Relaxed structures: Pnma BeAl2O4(100) on Cmc21 SrBi2Ta2O9(110)

3 cells of BeAl2O4(100) on 1 of SrBi2Ta2O9(110), with [010] along [001]; the film is strained by +1.1% and −4.2% in the plane and +1.0% along its normal. The learned potential PET-MAD placed the film on the substrate, for up to three pairs of terminations. DFT then relaxed up to 6 Å on each side of the interface, with the rest of the substrate held and the rest of the film rigid, and the same atoms of each slab alone.

The interface (48 Al, 24 Be, 16 Bi, 168 O, 8 Sr and 16 Ta atoms), relaxed in r2SCAN+rVV10:
280
Lattice="5.518 0 0 0 12.6828 0 0 0 56" pbc="T T F"
O 4.384 2.935 7.43
Bi 5.144 12.446 8.333
O 4.402 6.857 8.405
O 2.932 0.794 8.559
Ta 3.066 2.692 8.649
O 2.576 4.728 8.584
Sr 0.105 4.697 8.699
O 3.942 10.881 9.061
O 1.067 10.964 9.073
Ta 3.025 6.511 9.538
O 1.325 2.687 9.855
O 4.146 2.891 10.138
Bi 5.328 9.42 10.139
O 2.636 8.227 10.193
O 5.325 0.382 10.334
Bi 2.518 11.798 10.429
O 1.29 5.866 10.619
O 4.091 5.793 10.896
Ta 0.131 2.049 11.253
O 1.242 10.315 11.683
O 4.011 10.302 11.729
Sr 2.751 3.953 11.834
O 0.146 3.862 12.043
Ta 0.133 6.027 12.158
O 0.121 7.863 12.261
O 1.548 1.545 12.473
Bi 2.526 8.796 12.551
O 4.291 1.6 12.673
O 1.605 5.697 13.41
Bi 5.305 11.14 13.502
O 4.364 5.646 13.641
O 2.911 12.071 13.898
Ta 2.833 1.266 13.969
O 2.891 3.369 14.195
Sr 0.034 3.321 14.409
O 1.296 9.641 14.357
O 4.055 9.617 14.463
Ta 2.833 5.368 14.886
O 1.41 1.364 15.311
O 4.169 1.327 15.476
O 2.911 7.098 15.621
Bi 5.305 8.108 15.659
Bi 2.546 10.609 15.876
O 0.152 11.62 15.913
O 1.41 4.707 16.058
O 4.169 4.671 16.223
Ta 0.073 0.667 16.649
Sr 2.792 2.714 17.126
O 1.296 9.101 17.071
O 4.055 9.077 17.177
O 0.132 2.666 17.339
Ta 0.073 4.769 17.566
O 0.152 6.647 17.636
O 1.605 0.389 17.894
Bi 2.546 7.578 18.033
O 4.364 0.338 18.124
O 1.605 4.49 18.81
Bi 5.305 9.933 18.902
O 4.364 4.439 19.041
O 2.911 10.864 19.298
Ta 2.833 0.059 19.369
O 2.891 2.162 19.595
Sr 0.034 2.114 19.809
O 1.296 8.434 19.757
O 4.055 8.41 19.863
Ta 2.833 4.161 20.285
O 1.41 0.157 20.711
O 4.169 0.12 20.876
O 2.911 5.891 21.021
Bi 5.305 6.901 21.059
Bi 2.546 9.402 21.275
O 0.152 10.413 21.313
O 1.41 3.501 21.458
O 4.169 3.464 21.623
Ta 0.073 12.143 22.049
Sr 2.792 1.507 22.525
O 1.296 7.894 22.471
O 4.055 7.87 22.577
O 0.132 1.459 22.739
Ta 0.073 3.562 22.966
O 0.152 5.44 23.036
O 1.605 11.865 23.294
Bi 2.546 6.371 23.433
O 4.364 11.813 23.524
O 1.722 3.379 24.093
Bi 5.353 8.652 24.343
O 4.421 3.039 24.451
O 3.107 9.701 24.68
Ta 2.808 11.537 24.777
O 2.745 0.957 24.978
Sr 0.09 0.803 25.063
O 1.391 7.291 25.199
O 4.069 7.2 25.32
Ta 2.795 2.934 25.624
O 1.254 11.249 25.925
O 3.337 4.52 26.409
O 1.041 2.785 26.521
O 3.903 11.742 26.475
Bi 2.74 8.309 26.594
O 5.134 9.276 26.817
Bi 5.009 5.782 27.169
O 3.604 1.968 27.315
Ta 5.424 11.056 27.306
O 0.51 0.403 27.57
Ta 5.357 2.234 27.889
O 3.372 6.748 28.053
O 5.308 4.009 28.636
O 5.372 10.934 29.169
O 0.47 6.526 29.3
Sr 2.473 0.707 29.483
Bi 2.207 5.33 29.598
O 0.077 1.727 29.69
Al 5.319 3.047 30.817
Al 5.419 7.355 30.769
Al 5.337 11.47 30.836
O 3.96 8.176 31.146
O 3.872 3.94 31.155
O 1.246 3.959 31.176
O 1.272 8.252 31.233
O 1.258 12.364 31.232
O 3.903 12.4 31.181
O 2.553 6.016 31.747
Be 2.608 7.599 31.706
Be 2.587 3.257 31.845
O 2.569 1.76 31.883
Be 2.594 11.691 31.877
O 2.622 10.231 32.033
O 5.347 6.124 32.094
O 5.332 1.939 32.199
O 5.353 10.352 32.162
Al 3.933 0.851 32.749
Al 3.949 5.09 32.702
Al 1.266 9.303 32.741
Al 3.959 9.281 32.719
Al 1.224 0.843 32.755
Al 1.212 5.098 32.761
O 2.58 4.008 33.336
O 2.618 8.157 33.352
O 2.59 12.458 33.39
O 5.338 4.171 33.582
Be 5.339 6.894 33.648
O 5.359 8.392 33.612
O 5.338 12.622 33.605
Be 5.336 2.654 33.686
Be 5.348 11.099 33.678
O 1.119 1.938 34.314
O 4.039 1.939 34.316
O 4.045 6.144 34.271
O 1.118 6.154 34.287
O 1.121 10.38 34.325
O 4.072 10.375 34.331
Al 2.582 2.929 34.911
Al 2.593 7.176 34.897
Al 2.596 11.368 34.898
Al 5.341 0.798 35.336
Al 5.335 5.04 35.326
Al 5.343 9.273 35.321
O 1.295 4.038 35.937
O 3.874 4.039 35.937
O 1.295 8.266 35.937
O 3.874 8.266 35.937
O 1.295 12.493 35.937
O 3.874 12.494 35.937
Be 2.576 0.538 36.607
O 2.582 2.053 36.628
Be 2.576 4.766 36.607
O 2.582 6.281 36.628
Be 2.576 8.993 36.607
O 2.582 10.508 36.628
O 5.342 1.855 36.855
O 5.342 6.082 36.855
O 5.342 10.31 36.855
Al 1.205 2.953 37.486
Al 3.963 2.954 37.486
Al 1.205 7.181 37.486
Al 3.963 7.181 37.486
Al 1.205 11.408 37.486
Al 3.963 11.409 37.486
O 2.587 4.052 38.118
O 2.587 8.28 38.118
O 2.587 12.507 38.118
O 5.347 3.854 38.342
O 5.347 8.081 38.342
O 5.347 12.309 38.342
Be 5.354 1.14 38.363
Be 5.354 5.367 38.363
Be 5.354 9.595 38.363
O 1.12 1.863 39.032
O 4.057 1.869 39.033
O 1.12 6.09 39.032
O 4.057 6.096 39.033
O 1.12 10.318 39.032
O 4.057 10.324 39.033
Al 2.588 0.864 39.645
Al 2.588 5.091 39.645
Al 2.588 9.319 39.645
Al 5.348 2.978 40.063
Al 5.348 7.206 40.063
Al 5.348 11.433 40.063
O 1.298 3.979 40.674
O 3.877 3.977 40.674
O 1.298 8.207 40.674
O 3.877 8.204 40.674
O 1.298 12.435 40.674
O 3.877 12.432 40.674
Be 2.596 3.252 41.344
Be 2.596 7.48 41.344
Be 2.596 11.708 41.344
O 2.59 1.739 41.364
O 2.59 5.966 41.364
O 2.59 10.194 41.364
O 5.349 1.938 41.59
O 5.349 6.166 41.59
O 5.349 10.393 41.59
Al 1.207 0.838 42.221
Al 3.966 0.839 42.221
Al 1.207 5.065 42.221
Al 3.966 5.067 42.221
Al 1.207 9.293 42.221
Al 3.966 9.294 42.221
O 2.584 3.968 42.852
O 2.584 8.195 42.852
O 2.584 12.423 42.852
Be 5.337 2.651 43.102
O 5.343 4.166 43.08
Be 5.337 6.879 43.102
O 5.343 8.394 43.08
Be 5.337 11.107 43.102
O 5.343 12.621 43.08
O 1.116 1.922 43.771
O 4.054 1.924 43.77
O 1.116 6.15 43.771
O 4.054 6.152 43.77
O 1.116 10.377 43.771
O 4.054 10.379 43.77
Al 2.583 2.921 44.37
Al 2.583 7.148 44.37
Al 2.583 11.376 44.37
Al 5.346 0.822 44.811
Al 5.346 5.05 44.811
Al 5.346 9.277 44.811
O 1.31 4.036 45.372
O 3.86 4.035 45.37
O 1.31 8.264 45.372
O 3.86 8.263 45.37
O 1.31 12.491 45.372
O 3.86 12.491 45.37
Be 2.586 0.539 45.961
Be 2.586 4.766 45.961
Be 2.586 8.994 45.961
O 2.586 2.039 46.164
O 2.586 6.266 46.164
O 2.586 10.494 46.164
O 5.346 1.889 46.314
O 5.346 6.117 46.314
O 5.346 10.344 46.314
Al 1.135 2.993 46.959
Al 4.038 2.993 46.957
Al 1.135 7.221 46.959
Al 4.038 7.221 46.957
Al 1.135 11.448 46.959
Al 4.038 11.448 46.957
O 2.587 3.983 47.567
O 2.587 8.21 47.567
O 2.587 12.438 47.567
O 5.345 3.954 47.698
O 5.345 8.182 47.698
O 5.345 12.409 47.698
Be 5.347 1.184 48.045
Be 5.347 5.412 48.045
Be 5.347 9.64 48.045
Al 2.588 1.123 48.558
O 1.125 1.913 48.576
O 4.05 1.913 48.577
Al 2.588 5.351 48.558
O 1.125 6.141 48.576
O 4.05 6.141 48.577
Al 2.588 9.579 48.558
O 1.125 10.368 48.576
O 4.05 10.368 48.577

The strained slab of Pnma BeAl2O4(100) alone (48 Al, 24 Be and 96 O atoms), relaxed in r2SCAN+rVV10:
168
Lattice="5.518 0 0 0 12.6828 0 0 0 30.72" pbc="T T F"
Al 5.343 3.227 6.65
O 1.285 4.014 6.632
O 3.882 4.014 6.632
Al 5.343 7.454 6.649
O 1.285 8.242 6.632
O 3.882 8.242 6.632
Al 5.343 11.682 6.649
O 1.285 12.47 6.632
O 3.882 12.47 6.632
Be 2.584 3.286 7.149
Be 2.584 7.514 7.149
Be 2.584 11.741 7.149
O 2.584 1.832 7.508
O 2.584 6.06 7.508
O 2.584 10.287 7.508
O 5.343 1.861 7.644
O 5.343 6.089 7.644
O 5.343 10.316 7.644
Al 1.278 0.871 8.247
Al 3.889 0.87 8.247
Al 1.278 5.098 8.247
Al 3.889 5.098 8.247
Al 1.278 9.326 8.247
Al 3.889 9.326 8.247
O 2.584 3.999 8.896
O 2.584 8.226 8.896
O 2.584 12.454 8.896
O 5.343 4.142 9.042
O 5.343 8.37 9.042
O 5.343 12.598 9.042
Be 5.343 2.642 9.245
Be 5.343 6.87 9.245
Be 5.343 11.098 9.245
O 1.1 1.914 9.838
O 4.067 1.914 9.838
O 1.101 6.141 9.838
O 4.067 6.141 9.838
O 1.1 10.369 9.838
O 4.067 10.369 9.838
Al 2.584 2.929 10.396
Al 2.584 7.157 10.396
Al 2.584 11.385 10.396
Al 5.341 0.799 10.842
Al 5.341 5.027 10.842
Al 5.341 9.254 10.842
O 1.294 4.029 11.443
O 3.874 4.03 11.443
O 1.294 8.257 11.443
O 3.874 8.258 11.443
O 1.294 12.484 11.443
O 3.874 12.485 11.443
Be 2.576 0.529 12.113
O 2.581 2.044 12.134
Be 2.576 4.757 12.113
O 2.581 6.272 12.134
Be 2.576 8.985 12.113
O 2.581 10.499 12.134
O 5.341 1.846 12.361
O 5.341 6.073 12.361
O 5.341 10.301 12.361
Al 1.204 2.944 12.993
Al 3.962 2.945 12.992
Al 1.204 7.172 12.993
Al 3.962 7.173 12.992
Al 1.204 11.399 12.993
Al 3.962 11.4 12.992
O 2.586 4.043 13.624
O 2.586 8.271 13.624
O 2.586 12.498 13.624
O 5.346 3.845 13.849
O 5.346 8.072 13.849
O 5.346 12.3 13.849
Be 5.353 1.131 13.87
Be 5.353 5.359 13.87
Be 5.353 9.586 13.87
O 1.119 1.854 14.539
O 4.056 1.86 14.539
O 1.119 6.082 14.539
O 4.056 6.087 14.539
O 1.119 10.309 14.539
O 4.056 10.315 14.539
Al 2.588 0.855 15.151
Al 2.588 5.082 15.151
Al 2.588 9.31 15.151
Al 5.347 2.969 15.569
Al 5.347 7.197 15.569
Al 5.347 11.424 15.569
O 1.297 3.97 16.18
O 3.877 3.968 16.181
O 1.297 8.198 16.18
O 3.877 8.195 16.181
O 1.297 12.426 16.18
O 3.877 12.423 16.181
Be 2.595 3.244 16.85
Be 2.595 7.471 16.85
Be 2.595 11.699 16.85
O 2.589 1.73 16.871
O 2.589 5.957 16.871
O 2.589 10.185 16.871
O 5.349 1.929 17.096
O 5.349 6.157 17.096
O 5.349 10.384 17.096
Al 1.206 0.829 17.728
Al 3.966 0.83 17.727
Al 1.206 5.056 17.728
Al 3.966 5.058 17.727
Al 1.206 9.284 17.728
Al 3.966 9.285 17.727
O 2.583 3.959 18.359
O 2.583 8.186 18.359
O 2.583 12.414 18.359
Be 5.336 2.643 18.608
O 5.342 4.157 18.586
Be 5.336 6.87 18.608
O 5.342 8.385 18.586
Be 5.336 11.098 18.608
O 5.342 12.612 18.586
O 1.115 1.913 19.277
O 4.054 1.915 19.276
O 1.115 6.141 19.277
O 4.054 6.143 19.276
O 1.115 10.368 19.277
O 4.054 10.37 19.276
Al 2.583 2.912 19.876
Al 2.583 7.139 19.876
Al 2.583 11.367 19.876
Al 5.345 0.813 20.318
Al 5.345 5.041 20.318
Al 5.345 9.268 20.318
O 1.31 4.027 20.878
O 3.859 4.027 20.876
O 1.31 8.255 20.878
O 3.859 8.254 20.876
O 1.31 12.482 20.878
O 3.859 12.482 20.876
Be 2.586 0.53 21.467
Be 2.586 4.757 21.467
Be 2.586 8.985 21.467
O 2.586 2.03 21.671
O 2.586 6.257 21.671
O 2.586 10.485 21.671
O 5.346 1.88 21.82
O 5.346 6.108 21.82
O 5.346 10.335 21.82
Al 1.134 2.984 22.465
Al 4.037 2.984 22.463
Al 1.134 7.212 22.465
Al 4.037 7.212 22.463
Al 1.134 11.439 22.465
Al 4.037 11.439 22.463
O 2.586 3.974 23.073
O 2.586 8.201 23.073
O 2.586 12.429 23.073
O 5.344 3.945 23.205
O 5.344 8.173 23.205
O 5.344 12.4 23.205
Be 5.346 1.175 23.551
Be 5.346 5.403 23.551
Be 5.346 9.631 23.551
Al 2.587 1.115 24.064
O 1.124 1.904 24.082
O 4.05 1.904 24.083
Al 2.587 5.342 24.064
O 1.124 6.132 24.082
O 4.05 6.132 24.083
Al 2.587 9.57 24.064
O 1.124 10.359 24.082
O 4.05 10.36 24.083

The interface (48 Al, 24 Be, 16 Bi, 168 O, 8 Sr and 16 Ta atoms), relaxed in r2SCAN+rVV10:
280
Lattice="5.518 0 0 0 12.6828 0 0 0 56" pbc="T T F"
O 4.888 2.201 7.462
Bi 0.32 9.381 7.796
O 5.447 12.064 8.305
O 3.933 5.927 8.462
O 0.869 7.466 8.599
Ta 0.062 1.148 8.736
Sr 3.056 3.654 8.704
O 0.527 4.237 9.202
O 1.656 10.076 9.195
O 4.484 9.497 9.34
Ta 5.47 5.964 9.442
O 1.774 1.57 9.576
O 4.438 1.563 10.171
Bi 2.668 8.486 10.248
Bi 5.435 10.914 10.767
O 1.587 6.089 10.904
O 4.462 5.836 11.105
Ta 2.801 1.253 11.311
O 2.75 12.109 11.279
O 2.883 3.492 11.357
Sr 0.026 3.424 11.7
O 1.299 9.51 11.75
O 3.99 9.579 11.858
Ta 2.802 5.403 12.165
O 1.363 1.459 12.584
O 4.122 1.345 12.808
O 2.995 7.088 13.07
Bi 5.258 7.982 13.084
Bi 2.546 10.609 13.216
O 0.152 11.62 13.253
O 1.41 4.707 13.398
O 4.169 4.671 13.563
Ta 0.073 0.667 13.989
O 1.296 9.101 14.411
Sr 2.792 2.714 14.466
O 4.055 9.077 14.517
O 0.132 2.666 14.679
Ta 0.073 4.769 14.906
O 0.152 6.647 14.976
O 1.605 0.389 15.234
Bi 2.546 7.578 15.373
O 4.364 0.338 15.464
O 1.605 4.49 16.15
Bi 5.305 9.933 16.241
O 4.364 4.439 16.381
O 2.911 10.864 16.638
Ta 2.833 0.059 16.709
O 2.891 2.162 16.935
Sr 0.034 2.114 17.149
O 1.296 8.434 17.097
O 4.055 8.41 17.203
Ta 2.833 4.161 17.625
O 1.41 0.157 18.051
O 4.169 0.12 18.216
O 2.911 5.891 18.361
Bi 5.305 6.901 18.399
Bi 2.546 9.402 18.615
O 0.152 10.413 18.653
O 1.41 3.501 18.798
O 4.169 3.464 18.963
Ta 0.073 12.143 19.389
O 1.296 7.894 19.811
Sr 2.792 1.507 19.865
O 4.055 7.87 19.917
O 0.132 1.459 20.079
Ta 0.073 3.562 20.306
O 0.152 5.44 20.376
O 1.605 11.865 20.633
Bi 2.546 6.371 20.772
O 4.364 11.813 20.864
O 1.605 3.283 21.55
Bi 5.305 8.726 21.641
O 4.364 3.232 21.78
O 2.911 9.657 22.038
Ta 2.833 11.535 22.108
O 2.891 0.955 22.335
Sr 0.034 0.907 22.549
O 1.296 7.227 22.497
O 4.055 7.203 22.603
Ta 2.833 2.954 23.025
O 1.41 11.633 23.451
O 4.18 11.658 23.629
O 3.023 4.65 23.713
Bi 5.195 5.572 23.716
Bi 2.528 8.271 23.903
O 0.245 9.258 24.047
O 1.365 2.286 24.2
O 4.119 2.157 24.467
Ta 0.049 11.043 24.858
O 1.213 6.762 25.039
O 4.071 6.661 25.166
O 0.167 0.199 25.625
Sr 2.824 0.16 25.587
Ta 0.071 2.433 25.678
O 0.06 4.248 25.661
O 4.162 10.327 25.978
Bi 5.291 8.075 26.249
O 1.426 10.446 26.274
Bi 2.337 5.911 26.586
O 1.756 2.34 26.866
O 2.907 7.95 27.014
O 4.49 2.295 27.41
Ta 2.846 9.968 27.561
O 0.576 6.597 27.788
O 3.255 11.727 27.947
Ta 2.879 2.703 28.269
O 4.471 9.193 28.611
O 2.518 4.438 28.957
O 1.794 9.732 29.173
Sr 5.308 11.38 29.253
O 2.364 1.387 29.398
Bi 4.787 7.168 29.442
Al 2.109 9.029 30.722
Al 2.25 4.537 30.757
Al 2.319 0.504 30.886
O 0.679 8.012 30.999
O 3.556 8.112 31.148
O 3.731 12.236 31.14
O 3.675 3.724 31.204
O 0.796 3.77 31.177
O 0.869 12.289 31.184
Be 4.989 4.433 31.7
Be 5.028 0.275 31.81
O 4.939 5.985 31.81
Be 4.92 8.759 31.823
O 5.025 10.232 31.877
O 5.006 1.731 32.013
O 2.206 5.87 31.967
O 2.212 10.091 32.096
O 2.256 1.625 32.19
Al 0.824 2.683 32.713
Al 3.673 2.675 32.741
Al 0.786 6.849 32.667
Al 3.595 6.881 32.674
Al 3.661 11.139 32.696
Al 0.833 11.154 32.73
O 4.973 7.997 33.28
O 5.002 3.803 33.353
O 5.003 12.215 33.36
O 2.19 7.806 33.497
O 2.237 3.592 33.587
Be 2.219 5.082 33.636
Be 2.225 9.321 33.621
O 2.252 12.04 33.573
Be 2.244 0.881 33.676
O 0.932 5.832 34.239
O 3.5 5.839 34.241
O 0.958 1.602 34.314
O 3.527 1.603 34.322
O 0.947 10.042 34.274
O 3.524 10.03 34.251
Al 5 0.61 34.87
Al 4.983 4.806 34.864
Al 4.991 9.051 34.862
Al 2.233 2.709 35.297
Al 2.227 6.941 35.283
Al 2.239 11.176 35.296
O 0.764 3.712 35.901
O 3.702 3.711 35.901
O 0.764 7.94 35.901
O 3.702 7.939 35.901
O 0.764 12.168 35.901
O 3.702 12.167 35.901
O 4.995 1.47 36.592
Be 5 2.984 36.571
O 4.995 5.697 36.592
Be 5 7.212 36.571
O 4.995 9.925 36.592
Be 5 11.44 36.571
O 2.235 1.668 36.819
O 2.235 5.896 36.819
O 2.235 10.123 36.819
Al 3.613 0.569 37.45
Al 3.613 4.796 37.45
Al 3.613 9.024 37.45
Al 0.853 0.57 37.45
Al 0.853 4.797 37.45
Al 0.853 9.025 37.45
O 4.99 3.698 38.082
O 4.99 7.926 38.082
O 4.99 12.153 38.082
Be 2.222 2.383 38.327
O 2.229 3.897 38.306
Be 2.222 6.61 38.327
O 2.229 8.124 38.306
Be 2.222 10.838 38.327
O 2.229 12.352 38.306
O 0.939 1.66 38.997
O 3.519 1.654 38.997
O 0.939 5.888 38.997
O 3.519 5.882 38.997
O 0.939 10.115 38.997
O 3.519 10.109 38.997
Al 4.988 2.659 39.609
Al 4.988 6.886 39.609
Al 4.988 11.114 39.609
Al 2.229 0.545 40.027
Al 2.229 4.772 40.027
Al 2.229 9 40.027
O 0.761 3.771 40.638
O 3.699 3.774 40.639
O 0.761 7.998 40.638
O 3.699 8.001 40.639
O 0.761 12.226 40.638
O 3.699 12.229 40.639
Be 4.981 0.27 41.308
O 4.986 1.784 41.329
Be 4.981 4.498 41.308
O 4.986 6.012 41.329
Be 4.981 8.726 41.308
O 4.986 10.239 41.329
O 2.227 1.585 41.554
O 2.227 5.812 41.554
O 2.227 10.04 41.554
Al 0.852 2.685 42.186
Al 3.61 2.684 42.185
Al 0.852 6.912 42.186
Al 3.61 6.911 42.185
Al 0.852 11.14 42.186
Al 3.61 11.139 42.185
O 4.992 3.783 42.816
O 4.992 8.01 42.816
O 4.992 12.238 42.816
O 2.233 3.584 43.044
O 2.233 7.812 43.044
O 2.233 12.039 43.044
Be 2.239 0.871 43.066
Be 2.239 5.099 43.066
Be 2.239 9.326 43.066
O 0.942 1.601 43.735
O 3.522 1.599 43.734
O 0.942 5.828 43.735
O 3.522 5.826 43.734
O 0.942 10.056 43.735
O 3.522 10.054 43.734
Al 4.993 0.602 44.334
Al 4.993 4.83 44.334
Al 4.993 9.057 44.334
Al 2.231 2.7 44.775
Al 2.231 6.928 44.775
Al 2.231 11.156 44.775
O 0.748 3.714 45.336
O 3.716 3.715 45.334
O 0.748 7.942 45.336
O 3.716 7.942 45.334
O 0.748 12.169 45.336
O 3.716 12.17 45.334
Be 4.99 2.984 45.925
Be 4.99 7.212 45.925
Be 4.99 11.439 45.925
O 4.99 1.484 46.129
O 4.99 5.712 46.129
O 4.99 9.939 46.129
O 2.23 1.633 46.278
O 2.23 5.861 46.278
O 2.23 10.089 46.278
Al 0.923 0.53 46.923
Al 3.539 0.529 46.921
Al 0.923 4.757 46.923
Al 3.539 4.757 46.921
Al 0.923 8.985 46.923
Al 3.539 8.985 46.921
O 4.99 3.768 47.531
O 4.99 7.995 47.531
O 4.99 12.223 47.531
O 2.231 3.796 47.662
O 2.231 8.024 47.662
O 2.231 12.251 47.662
Be 2.23 2.338 48.009
Be 2.23 6.566 48.009
Be 2.23 10.793 48.009
O 0.933 1.61 48.54
O 3.526 1.609 48.541
Al 4.989 2.399 48.522
O 0.933 5.837 48.54
O 3.526 5.837 48.541
Al 4.989 6.627 48.522
O 0.933 10.065 48.54
O 3.526 10.065 48.541
Al 4.989 10.854 48.522
